Relaxed structures from a DFT study of Ti(NEt2)4 adsorbed on bare C54-TiSi2(001)

They can include metastable forms and reference structures, such as a clean host or a free molecule. Learned potentials proposed many of the starting structures, and made any amorphous part.

A slab (C16H40N4Si64Ti33), relaxed in r2SCAN+rVV10 with the first 48 atoms held:
157
Lattice="12.5473 0 0 -1.763 12.492 0 0 0 30" pbc="T T F"
Si 4.962 0.254 5
Ti 2.242 0.781 5
Si 12.07 1.307 5
Si 9.447 1.816 5
Ti 6.727 2.342 5
Si 4.008 2.869 5
Si 1.384 3.377 5
Ti 11.212 3.904 5
Si 8.493 4.43 5
Si 5.869 4.939 5
Ti 3.15 5.465 5
Si 0.43 5.992 5
Si 10.354 6.5 5
Ti 7.635 7.027 5
Si 4.915 7.553 5
Si 2.292 8.062 5
Ti -0.428 8.588 5
Si 9.4 9.115 5
Si 6.776 9.623 5
Ti 4.057 10.15 5
Si 1.337 10.676 5
Si -1.286 11.184 5
Ti 8.542 11.711 5
Si 5.822 12.238 5
Ti 0 0 7.127
Si 9.828 0.527 7.127
Si 7.204 1.035 7.127
Ti 4.485 1.562 7.127
Si 1.765 2.088 7.127
Si 11.689 2.596 7.127
Ti 8.97 3.123 7.127
Si 6.25 3.65 7.127
Si 3.627 4.158 7.127
Ti 0.907 4.684 7.127
Si 10.735 5.211 7.127
Si 8.112 5.719 7.127
Ti 5.392 6.246 7.127
Si 2.673 6.773 7.127
Si 0.049 7.281 7.127
Ti 9.877 7.808 7.127
Si 7.157 8.334 7.127
Si 4.534 8.842 7.127
Ti 1.815 9.369 7.127
Si -0.905 9.896 7.127
Si 9.019 10.404 7.127
Ti 6.299 10.931 7.127
Si 3.58 11.457 7.127
Si 0.956 11.965 7.127
Ti 2.698 3.123 9.245
Ti -0.877 6.245 9.238
Ti 4.509 12.49 9.238
Si 3.532 0.58 9.287
Si 0.906 1.077 9.274
Ti 10.76 1.566 9.343
Si 8.079 2.034 9.264
Si 5.43 2.546 9.283
Si -0.035 3.689 9.305
Si 9.877 4.2 9.276
Ti 7.179 4.685 9.343
Si 4.482 5.182 9.261
Si 1.853 5.666 9.286
Si 8.94 6.817 9.315
Si 6.303 7.316 9.257
Si 0.902 8.308 9.261
Si 10.819 8.794 9.292
Ti 8.086 9.37 9.251
Si 5.354 9.95 9.288
Si 2.724 10.439 9.259
Ti 0.027 10.931 9.335
Si 9.876 11.421 9.255
Si 7.239 11.922 9.31
Ti 3.601 7.806 9.352
Si 11.274 0.038 11.364
Ti 8.576 0.736 11.449
Si 5.8 1.177 11.432
Si 10.233 3.074 11.387
Si 7.698 3.157 11.357
Ti 5.035 3.86 11.382
Si 2.28 4.325 11.449
Si -0.418 5.057 11.428
Si 6.671 6.218 11.38
Si 4.152 6.288 11.405
Ti 1.463 6.991 11.378
Si 11.278 7.46 11.434
Ti 5.749 8.636 11.384
Si 3.061 9.329 11.395
Si 0.548 9.427 11.4
Ti 10.403 10.102 11.396
Si 4.906 11.29 11.446
Ti 2.162 11.751 11.389
Si -0.516 12.414 11.383
Si 3.149 1.944 11.453
Ti 0.379 2.377 11.456
Ti 9.371 5.522 11.456
Si 8.48 8.2 11.484
Si 7.662 10.55 11.476
H 7.798 0.968 13.542
H 0.486 1.624 13.549
H 8.708 4.722 13.543
H 9.7 6.245 13.578
H 9.572 0.77 13.83
H 0.009 3.34 13.826
C 9.209 5.463 14.202
H -0.532 5.55 14.198
C 8.593 0.856 14.326
H 5.907 1.893 14.323
C 0.292 2.406 14.334
H 6.481 3.566 14.286
H 2.344 3.07 14.411
H 7.368 6.587 14.389
H 6.636 11.2 14.399
H 9.673 11.824 14.426
H -1.137 12.113 14.549
C 6.216 2.735 14.948
N 10.221 4.773 14.972
C 8.126 6.14 15.037
H 10.823 7.551 15.029
N 8.63 2.049 15.145
C 1.608 2.621 15.079
C 10.487 12.023 15.128
C 6.533 12.051 15.075
N 11.73 1.988 15.157
C 11.478 5.487 15.161
H 2.022 1.68 15.446
H 5.516 12.039 15.471
H 5.356 3.033 15.553
Ti 10.191 3.011 15.714
H 7.643 5.405 15.685
H 8.55 6.921 15.667
C 11.357 6.899 15.724
C 7.393 2.372 15.849
H -0.432 4.881 15.822
H 10.593 11.158 15.788
H 1.452 3.283 15.935
H -0.194 7.325 15.866
H 7.233 11.923 15.904
C 11.969 0.785 15.95
H 7.092 1.544 16.51
H 7.608 3.216 16.514
H 11.077 0.606 16.56
H 0.241 0.945 16.666
H 10.832 6.913 16.681
N 10.15 3.09 17.64
H 9.242 1.229 17.721
H 10.941 4.998 17.752
C 9.676 1.953 18.418
H 0.222 3.392 18.391
C 10.746 4.159 18.422
H 10.511 1.432 18.912
H 7.795 2.852 19.013
C -0.501 3.766 19.12
H 10.033 4.539 19.169
C 8.621 2.301 19.466
H -0.062 4.627 19.63
H 8.223 1.387 19.912
H 11.887 2.986 19.866
H 9.032 2.908 20.274

A slab (C16H40N4Si64Ti33), relaxed in r2SCAN+rVV10 with the first 48 atoms held:
157
Lattice="12.5473 0 0 -1.763 12.492 0 0 0 30" pbc="T T F"
Si 4.962 0.254 5
Ti 2.242 0.781 5
Si 12.07 1.307 5
Si 9.447 1.816 5
Ti 6.727 2.342 5
Si 4.008 2.869 5
Si 1.384 3.377 5
Ti 11.212 3.904 5
Si 8.493 4.43 5
Si 5.869 4.939 5
Ti 3.15 5.465 5
Si 0.43 5.992 5
Si 10.354 6.5 5
Ti 7.635 7.027 5
Si 4.915 7.553 5
Si 2.292 8.062 5
Ti -0.428 8.588 5
Si 9.4 9.115 5
Si 6.776 9.623 5
Ti 4.057 10.15 5
Si 1.337 10.676 5
Si -1.286 11.184 5
Ti 8.542 11.711 5
Si 5.822 12.238 5
Ti 0 0 7.127
Si 9.828 0.527 7.127
Si 7.204 1.035 7.127
Ti 4.485 1.562 7.127
Si 1.765 2.088 7.127
Si 11.689 2.596 7.127
Ti 8.97 3.123 7.127
Si 6.25 3.65 7.127
Si 3.627 4.158 7.127
Ti 0.907 4.684 7.127
Si 10.735 5.211 7.127
Si 8.112 5.719 7.127
Ti 5.392 6.246 7.127
Si 2.673 6.773 7.127
Si 0.049 7.281 7.127
Ti 9.877 7.808 7.127
Si 7.157 8.334 7.127
Si 4.534 8.842 7.127
Ti 1.815 9.369 7.127
Si -0.905 9.896 7.127
Si 9.019 10.404 7.127
Ti 6.299 10.931 7.127
Si 3.58 11.457 7.127
Si 0.956 11.965 7.127
Ti 2.693 3.124 9.24
Si 4.497 5.162 9.248
Ti -0.878 6.247 9.242
Ti 8.091 9.368 9.243
Ti 4.519 12.486 9.244
Si 3.547 0.572 9.304
Si 0.906 1.079 9.25
Ti 10.756 1.562 9.347
Si 8.061 2.056 9.264
Si 5.43 2.541 9.286
Si -0.04 3.703 9.288
Si 9.882 4.193 9.26
Ti 7.186 4.681 9.336
Si 1.849 5.671 9.299
Si 8.93 6.822 9.288
Si 6.301 7.318 9.279
Si 0.92 8.291 9.266
Si 10.824 8.79 9.287
Si 5.357 9.939 9.319
Si 2.719 10.454 9.269
Ti 0.022 10.931 9.344
Si 9.873 11.431 9.261
Si 7.245 11.911 9.293
Ti 3.604 7.809 9.359
Si 11.288 0.049 11.404
Ti 8.607 0.74 11.39
Si 5.861 1.199 11.439
Ti 0.359 2.392 11.385
Si 10.221 3.079 11.394
Si 7.709 3.18 11.398
Ti 5.022 3.841 11.391
Ti 9.333 5.508 11.394
Si 4.118 6.237 11.354
Si 6.642 6.156 11.393
Ti 1.448 6.98 11.418
Si 11.218 7.431 11.448
Si 8.556 8.185 11.446
Ti 5.787 8.621 11.449
Si 0.544 9.402 11.383
Si 3.07 9.359 11.379
Ti 10.431 10.115 11.383
Ti 2.18 11.78 11.448
Si -0.51 12.465 11.36
Si 3.097 1.951 11.457
Si 2.274 4.295 11.469
Si -0.473 5.055 11.455
Si 7.695 10.562 11.455
Si 4.938 11.315 11.476
H 0.964 6.904 13.485
H 4.785 8.116 13.489
H 6.497 8.767 13.617
H 2.321 12.485 13.614
H 2.675 7.413 13.826
H 1.053 11.218 13.805
H 1.797 0.921 14.139
C 5.632 8.337 14.157
C 1.71 7.169 14.286
H -0.841 10.094 14.346
C 1.638 11.974 14.345
H -0.698 7.629 14.424
H 2.194 5.07 14.505
H 5.965 7.38 14.56
H 4.8 10.218 14.72
H 4.878 12.398 14.67
H 5.521 1.258 14.755
C 2.463 0.541 14.915
N 1.193 8.327 14.982
C 1.859 5.904 15.127
C -0.246 8.217 15.236
C 5.17 9.323 15.226
H 3.014 1.392 15.32
C -0.947 9.563 15.3
N 2.423 11.291 15.339
C 6.04 0.506 15.355
H 10.535 9.43 15.501
H 0.906 5.625 15.582
H 1.857 0.106 15.713
H 6.039 9.632 15.825
H 2.595 6.067 15.916
H 6.71 1.033 16.038
Ti 2.333 9.509 16.022
N 4.116 8.786 16.075
H -0.53 10.195 16.088
C 3.295 12.141 16.149
H -0.447 7.659 16.163
H 5.342 7.189 16.688
H 4.463 0.31 16.797
H 3.856 11.485 16.831
C 4.605 7.887 17.111
H 3.777 7.264 17.462
H 1.542 7.504 17.718
N 1.572 9.575 17.777
H 1.281 11.62 17.881
H 6.051 9.243 18.014
H -0.795 8.324 18.324
C 5.211 8.611 18.31
C 1.372 8.299 18.455
C 1.189 10.752 18.537
H 4.457 9.245 18.78
H 0.126 10.697 18.814
H 5.576 7.896 19.051
C -0.018 8.106 19.059
H 2.126 8.146 19.243
H -0.138 7.074 19.391
H 3.077 11.102 19.539
C 2.022 10.982 19.794
H -0.179 8.752 19.924
H 1.69 11.884 20.313
H 1.938 10.147 20.492

A slab (C16H40N4Si64Ti33), relaxed in r2SCAN+rVV10 with the first 48 atoms held:
157
Lattice="12.5473 0 0 -1.763 12.492 0 0 0 30" pbc="T T F"
Si 4.962 0.254 5
Ti 2.242 0.781 5
Si 12.07 1.307 5
Si 9.447 1.816 5
Ti 6.727 2.342 5
Si 4.008 2.869 5
Si 1.384 3.377 5
Ti 11.212 3.904 5
Si 8.493 4.43 5
Si 5.869 4.939 5
Ti 3.15 5.465 5
Si 0.43 5.992 5
Si 10.354 6.5 5
Ti 7.635 7.027 5
Si 4.915 7.553 5
Si 2.292 8.062 5
Ti -0.428 8.588 5
Si 9.4 9.115 5
Si 6.776 9.623 5
Ti 4.057 10.15 5
Si 1.337 10.676 5
Si -1.286 11.184 5
Ti 8.542 11.711 5
Si 5.822 12.238 5
Ti 0 0 7.127
Si 9.828 0.527 7.127
Si 7.204 1.035 7.127
Ti 4.485 1.562 7.127
Si 1.765 2.088 7.127
Si 11.689 2.596 7.127
Ti 8.97 3.123 7.127
Si 6.25 3.65 7.127
Si 3.627 4.158 7.127
Ti 0.907 4.684 7.127
Si 10.735 5.211 7.127
Si 8.112 5.719 7.127
Ti 5.392 6.246 7.127
Si 2.673 6.773 7.127
Si 0.049 7.281 7.127
Ti 9.877 7.808 7.127
Si 7.157 8.334 7.127
Si 4.534 8.842 7.127
Ti 1.815 9.369 7.127
Si -0.905 9.896 7.127
Si 9.019 10.404 7.127
Ti 6.299 10.931 7.127
Si 3.58 11.457 7.127
Si 0.956 11.965 7.127
Ti 6.273 0 9.246
Ti 2.7 3.122 9.25
Ti -0.879 6.244 9.239
Si 6.298 7.324 9.247
Ti 8.09 9.366 9.235
Si 9.886 11.409 9.245
Si 3.537 0.581 9.294
Si 0.91 1.07 9.273
Ti 10.76 1.563 9.35
Si 8.073 2.044 9.274
Si 5.431 2.543 9.294
Si -0.032 3.693 9.296
Si 9.871 4.204 9.265
Si 4.485 5.179 9.266
Si 1.855 5.663 9.287
Si 8.94 6.817 9.307
Si 0.908 8.3 9.261
Si 10.827 8.786 9.289
Si 5.357 9.948 9.288
Si 2.724 10.438 9.262
Ti 0.029 10.93 9.345
Si 7.239 11.918 9.298
Ti 7.18 4.681 9.353
Ti 3.604 7.805 9.35
Si 11.288 0.012 11.345
Ti 8.595 0.71 11.434
Ti 0.359 2.386 11.423
Si 7.693 3.137 11.398
Si 10.212 3.092 11.372
Ti 5.019 3.856 11.389
Si -0.408 5.054 11.428
Ti 9.371 5.529 11.438
Si 6.669 6.228 11.352
Si 4.151 6.293 11.408
Ti 1.47 6.986 11.384
Ti 5.762 8.638 11.387
Si 3.072 9.325 11.396
Si 0.56 9.412 11.398
Ti 10.425 10.098 11.383
Si 7.668 10.55 11.439
Ti 2.173 11.753 11.392
Si -0.502 12.439 11.405
Si 5.841 1.169 11.474
Si 3.105 1.946 11.479
Si 2.269 4.307 11.468
Si 11.279 7.436 11.455
Si 8.503 8.214 11.472
Si 4.91 11.294 11.455
H 8.673 5.979 13.397
H 8.325 0.105 13.685
H 9.763 1.161 13.724
H 0.179 2.847 13.661
H 11.629 1.473 13.94
H 6.777 5.196 13.891
H 10.228 5.205 13.925
H 8.779 11.363 14.028
C 9.258 5.579 14.273
C 9.136 0.499 14.35
C 12.224 2.228 14.458
H 6.334 2.813 14.457
H -0.206 5.583 14.474
H 1.288 0.805 14.582
H 10.069 7.545 14.645
H 1.191 4.532 14.692
N 8.494 4.49 14.845
C 8.218 11.819 14.845
C 7.073 4.793 14.877
H 5.056 11.597 14.932
H 5.925 0.62 15.012
C 0.784 1.521 15.235
N 11.349 3.076 15.234
C 6.189 3.605 15.194
H 5.139 3.91 15.184
C 0.384 5.045 15.22
C 9.478 6.793 15.173
H 7.592 11.041 15.284
N 8.569 1.295 15.415
H 8.531 7.252 15.463
H 1.537 2.219 15.604
Ti 9.434 2.993 15.637
H 6.868 5.605 15.593
H 8.92 12.17 15.605
C 4.733 12.395 15.605
H 0.839 5.779 15.89
C -0.48 4.081 16.027
H 0.363 0.982 16.088
H 10.012 6.498 16.079
H 6.411 3.188 16.179
C 7.673 0.573 16.307
H 4.066 11.948 16.346
H 11.325 4.655 16.59
H 0.15 3.588 16.783
H 6.466 12.302 16.873
H 7.304 1.289 17.044
H 8.081 5.08 17.423
N 9.174 3.335 17.493
H 10.328 1.62 17.699
C 8.496 4.415 18.183
C 9.806 2.335 18.348
H 6.646 3.354 18.58
H 9.215 5.02 18.758
H 9.043 1.745 18.879
H 11.563 3.499 18.873
C 7.381 3.955 19.119
C 10.799 2.894 19.364
H 6.869 4.819 19.547
H 11.294 2.077 19.892
H 7.765 3.355 19.946
H 10.303 3.516 20.111

The free adsorbate (C16H40N4Ti), relaxed in r2SCAN+rVV10:
61
C16H40N4Ti
Ti 0.044 0.067 -0.083
C -1.956 -3.287 -1.101
C -1.502 -1.97 -1.727
N -1.471 -0.853 -0.801
C -2.751 -0.485 -0.21
C -3.823 -0.098 -1.225
H -1.327 -3.539 -0.243
H -1.886 -4.099 -1.828
H -2.991 -3.239 -0.758
H -2.148 -1.742 -2.587
H -0.492 -2.093 -2.125
H -2.575 0.364 0.462
H -3.14 -1.292 0.432
H -3.458 0.682 -1.895
H -4.127 -0.952 -1.833
H -4.712 0.275 -0.713
C 3.586 -0.309 -2.011
C 2.12 -0.734 -1.975
N 1.583 -0.932 -0.637
C 2.275 -1.922 0.172
C 2.271 -3.326 -0.427
H 4.246 -1.097 -1.646
H 3.745 0.578 -1.395
H 3.886 -0.076 -3.035
H 1.999 -1.645 -2.582
H 1.513 0.034 -2.466
H 3.315 -1.615 0.362
H 1.789 -1.949 1.151
H 2.836 -3.372 -1.36
H 1.249 -3.65 -0.636
H 2.723 -4.036 0.267
C -1.665 -0.861 3.472
C -0.492 -1.097 2.523
N -0.018 0.097 1.838
C 0.432 1.174 2.7
C 1.636 0.812 3.568
H -1.377 -0.246 4.326
H -2.033 -1.812 3.861
H -2.485 -0.36 2.954
H -0.797 -1.82 1.757
H 0.325 -1.58 3.081
H -0.385 1.53 3.345
H 0.695 2.022 2.063
H 1.394 0.032 4.291
H 1.979 1.685 4.127
H 2.459 0.453 2.946
C 1.202 3.936 -0.062
C 1.36 2.525 -0.626
N 0.117 1.813 -0.874
C -0.754 2.412 -1.873
C -1.899 3.234 -1.283
H 0.715 4.594 -0.782
H 2.181 4.364 0.169
H 0.601 3.929 0.849
H 1.953 2.584 -1.555
H 1.963 1.928 0.072
H -0.159 3.042 -2.55
H -1.182 1.615 -2.489
H -2.541 3.628 -2.076
H -2.511 2.61 -0.63
H -1.53 4.071 -0.691

A slab (C16H40N4Si64Ti33), relaxed in rev-vdW-DF2 with the first 48 atoms held:
157
Lattice="12.6175 0 0 -1.7729 12.5619 0 0 0 30.168" pbc="T T F"
Si 4.99 0.255 5.028
Ti 2.255 0.785 5.028
Si 12.138 1.314 5.028
Si 9.5 1.826 5.028
Ti 6.765 2.355 5.028
Si 4.03 2.885 5.028
Si 1.392 3.396 5.028
Ti 11.275 3.926 5.028
Si 8.541 4.455 5.028
Si 5.902 4.967 5.028
Ti 3.168 5.496 5.028
Si 0.432 6.026 5.028
Si 10.412 6.536 5.028
Ti 7.678 7.066 5.028
Si 4.942 7.595 5.028
Si 2.305 8.107 5.028
Ti -0.43 8.636 5.028
Si 9.453 9.166 5.028
Si 6.814 9.677 5.028
Ti 4.08 10.207 5.028
Si 1.344 10.736 5.028
Si -1.293 11.247 5.028
Ti 8.59 11.777 5.028
Si 5.855 12.306 5.028
Ti 0 0 7.167
Si 9.883 0.53 7.167
Si 7.244 1.041 7.167
Ti 4.51 1.571 7.167
Si 1.775 2.1 7.167
Si 11.755 2.611 7.167
Ti 9.02 3.141 7.167
Si 6.285 3.67 7.167
Si 3.647 4.181 7.167
Ti 0.912 4.71 7.167
Si 10.795 5.24 7.167
Si 8.157 5.751 7.167
Ti 5.422 6.281 7.167
Si 2.688 6.811 7.167
Si 0.049 7.322 7.167
Ti 9.932 7.852 7.167
Si 7.197 8.381 7.167
Si 4.559 8.892 7.167
Ti 1.825 9.421 7.167
Si -0.91 9.951 7.167
Si 9.069 10.462 7.167
Ti 6.334 10.992 7.167
Si 3.6 11.521 7.167
Si 0.961 12.032 7.167
Si 3.559 0.578 9.337
Si 0.908 1.074 9.328
Si 8.126 2.055 9.317
Si 5.453 2.565 9.332
Ti 2.712 3.14 9.298
Si 9.927 4.216 9.33
Si 4.511 5.218 9.313
Si 1.856 5.701 9.335
Ti -0.882 6.28 9.293
Si 6.335 7.35 9.31
Si 0.91 8.362 9.314
Si 10.871 8.849 9.34
Ti 8.131 9.423 9.302
Si 5.391 9.999 9.336
Si 2.736 10.49 9.313
Si 9.934 11.493 9.308
Ti 4.534 12.561 9.292
Ti 10.819 1.575 9.384
Si -0.029 3.704 9.352
Ti 7.219 4.712 9.384
Si 8.996 6.853 9.364
Ti 3.621 7.849 9.396
Ti 0.027 10.991 9.377
Si 7.272 11.99 9.359
Si 11.331 0.064 11.429
Si 7.73 3.197 11.423
Ti 5.049 3.888 11.435
Si 6.714 6.229 11.446
Ti 1.456 7.035 11.432
Ti 5.791 8.675 11.44
Ti 2.189 11.811 11.444
Si -0.505 12.458 11.45
Ti 8.618 0.749 11.498
Si 5.822 1.199 11.495
Si 3.173 1.941 11.515
Ti 0.39 2.38 11.505
Si 10.298 3.071 11.455
Si 2.277 4.362 11.512
Si -0.408 5.06 11.485
Ti 9.428 5.544 11.507
Si 4.165 6.345 11.47
Si 11.31 7.523 11.49
Si 8.545 8.239 11.546
Si 3.087 9.359 11.463
Si 0.543 9.501 11.467
Ti 10.452 10.169 11.451
Si 7.691 10.614 11.542
Si 4.961 11.335 11.503
H 7.829 0.994 13.582
H 0.49 1.601 13.602
H 8.772 4.739 13.608
H 9.782 6.266 13.627
H 9.61 0.764 13.886
H -0.009 3.324 13.872
H -0.528 5.582 14.222
H 6.524 3.62 14.322
C 9.288 5.484 14.266
C 8.622 0.869 14.38
H 5.935 1.939 14.374
C 0.285 2.389 14.392
H 6.6 11.278 14.446
H 2.342 3.073 14.461
H 7.443 6.621 14.45
H 9.716 11.853 14.472
H -1.151 12.144 14.59
C 6.257 2.788 14.997
N 10.307 4.788 15.03
C 1.602 2.624 15.139
C 8.212 6.18 15.105
H 10.922 7.585 15.124
C 6.521 12.136 15.129
N 11.79 1.962 15.216
N 8.675 2.068 15.197
C 11.571 5.502 15.204
C 10.539 12.055 15.177
H 2.028 1.685 15.524
H 5.498 12.147 15.533
H 5.396 3.097 15.61
H 8.645 6.981 15.72
Ti 10.254 3.012 15.773
H -0.386 4.882 15.842
H 7.728 5.456 15.777
C 11.468 6.908 15.799
H 10.648 11.184 15.842
C 7.438 2.419 15.899
H -0.141 7.328 15.933
C 12.031 0.75 16.005
H 1.442 3.304 15.991
H 7.225 11.984 15.962
H 11.135 0.567 16.623
H 7.124 1.597 16.575
H 7.667 3.274 16.56
H 0.243 0.907 16.725
H 10.957 6.905 16.774
N 10.233 3.068 17.71
H 9.247 1.234 17.787
H 11.145 4.936 17.82
H 0.276 3.216 18.436
C 9.699 1.954 18.49
C 10.904 4.1 18.493
H 10.512 1.402 19.005
H 7.826 2.921 19.051
C -0.425 3.629 19.177
H 10.22 4.523 19.255
C 8.639 2.351 19.524
H 0.066 4.47 19.69
H 11.997 2.851 19.929
H 8.209 1.45 19.985
H 9.061 2.966 20.332

A slab (C16H40N4Si64Ti33), relaxed in vdW-DF2 with the first 48 atoms held:
157
Lattice="12.8861 0 0 -1.8106 12.8293 0 0 0 30.81" pbc="T T F"
Si 5.096 0.261 5.135
Ti 2.303 0.802 5.135
Si 12.396 1.342 5.135
Si 9.702 1.865 5.135
Ti 6.909 2.405 5.135
Si 4.116 2.946 5.135
Si 1.421 3.468 5.135
Ti 11.515 4.009 5.135
Si 8.722 4.55 5.135
Si 6.028 5.072 5.135
Ti 3.235 5.613 5.135
Si 0.442 6.154 5.135
Si 10.634 6.676 5.135
Ti 7.841 7.217 5.135
Si 5.048 7.757 5.135
Si 2.354 8.28 5.135
Ti -0.44 8.82 5.135
Si 9.654 9.361 5.135
Si 6.959 9.883 5.135
Ti 4.166 10.424 5.135
Si 1.373 10.964 5.135
Si -1.321 11.486 5.135
Ti 8.773 12.027 5.135
Si 5.979 12.568 5.135
Ti 0 0 7.319
Si 10.093 0.541 7.319
Si 7.399 1.063 7.319
Ti 4.606 1.604 7.319
Si 1.813 2.144 7.319
Si 12.005 2.666 7.319
Ti 9.212 3.207 7.319
Si 6.419 3.749 7.319
Si 3.725 4.27 7.319
Ti 0.931 4.811 7.319
Si 11.025 5.352 7.319
Si 8.331 5.873 7.319
Ti 5.538 6.415 7.319
Si 2.745 6.956 7.319
Si 0.05 7.478 7.319
Ti 10.144 8.019 7.319
Si 7.35 8.559 7.319
Si 4.656 9.081 7.319
Ti 1.864 9.622 7.319
Si -0.929 10.163 7.319
Si 9.262 10.685 7.319
Ti 6.469 11.226 7.319
Si 3.677 11.766 7.319
Si 0.982 12.288 7.319
Si 0.853 1.124 9.445
Si 6.378 7.532 9.434
Ti 6.428 0.008 9.547
Si 3.738 0.498 9.479
Si 8.364 2.096 9.463
Si 5.462 2.715 9.483
Si -0.07 3.837 9.481
Si 10.128 4.232 9.539
Ti 7.358 4.829 9.519
Si 4.59 5.39 9.534
Si 1.947 5.804 9.511
Si 9.323 6.925 9.51
Si 1.034 8.511 9.454
Si 10.959 9.124 9.484
Si 5.473 10.251 9.479
Si 2.765 10.641 9.54
Ti 0.006 11.238 9.52
Si 10.109 11.812 9.527
Si 7.475 12.226 9.521
Ti 11.062 1.597 9.591
Ti 2.769 3.189 9.572
Ti -0.903 6.45 9.572
Ti 3.717 8.01 9.587
Ti 8.29 9.593 9.589
Si 7.645 6.907 11.402
Si -0.265 9.161 11.386
Si 1.962 0.364 11.499
Si 7.251 2.908 11.474
Ti 8.77 0.756 11.629
Ti 0.383 2.489 11.592
Ti 4.89 3.934 11.628
Ti 1.461 7.174 11.616
Ti 5.911 8.887 11.581
Ti 10.386 10.372 11.639
Ti 2.457 12.065 11.613
Si 12.194 0.119 11.749
Si 10.221 3.022 11.698
Si -0.298 4.982 11.693
Ti 9.836 5.617 11.667
Si 4.839 6.52 11.744
Si 2.904 9.462 11.722
Si 5.149 11.349 11.712
Si 2.185 4.678 11.75
Si 7.645 11.086 11.762
Si 6.233 0.731 12.262
Si 2.898 2.493 12.419
Si 11.84 7.096 12.481
Si 8.381 8.981 12.563
H 9.259 5.85 14.128
H 8.533 0.844 14.3
H 0.229 2.633 14.338
H 8.634 4.204 14.363
H 6.772 5.777 14.525
H 12.166 4.068 14.692
H 10.24 0.945 14.755
H 1.647 4.636 14.932
C 8.83 5.148 14.878
H 7.655 11.446 14.968
H 1.095 0.705 15.223
C 9.239 0.774 15.158
H 6.331 1.062 15.2
H 6.519 2.818 15.21
C -0.075 3.32 15.156
H 11.349 6.242 15.318
H 10.569 12.789 15.325
C 7.477 5.724 15.362
C 1.192 4.015 15.708
C 7.348 12.17 15.729
C 6.432 1.934 15.848
H 7.58 6.724 15.783
C 0.322 0.362 15.915
N 9.829 4.899 15.93
H 1.945 3.295 16.038
H 9.537 7.81 15.96
H 6.335 11.91 16.043
N 8.967 1.848 16.126
H 7.052 5.071 16.129
N 12.014 2.597 16.16
C 10.762 6.01 16.221
H 5.51 2.022 16.431
H -1.064 12.377 16.51
H 0.932 4.655 16.555
H 8.014 12.066 16.591
C 10.132 7.323 16.736
C 7.643 1.81 16.796
Ti 10.242 3.183 16.769
C -0.162 1.496 16.85
H 11.485 5.652 16.966
H 10.926 8.017 17.027
H 7.536 0.892 17.392
H 0.697 1.88 17.42
H 7.617 2.641 17.508
H 12.04 1.067 17.588
H 9.491 7.144 17.603
N 10.186 3.238 18.733
H 10.06 1.147 18.792
H 10.208 5.321 18.947
H -0.279 4.578 19.167
C 10.112 1.977 19.505
C 10.459 4.442 19.546
H 7.962 1.996 19.9
C 11.926 4.562 20.023
H 11.032 1.821 20.088
H 9.793 4.477 20.419
C 8.895 1.872 20.454
H 12.064 5.484 20.595
H 12.21 3.725 20.663
H 8.885 0.889 20.934
H 8.926 2.625 21.243
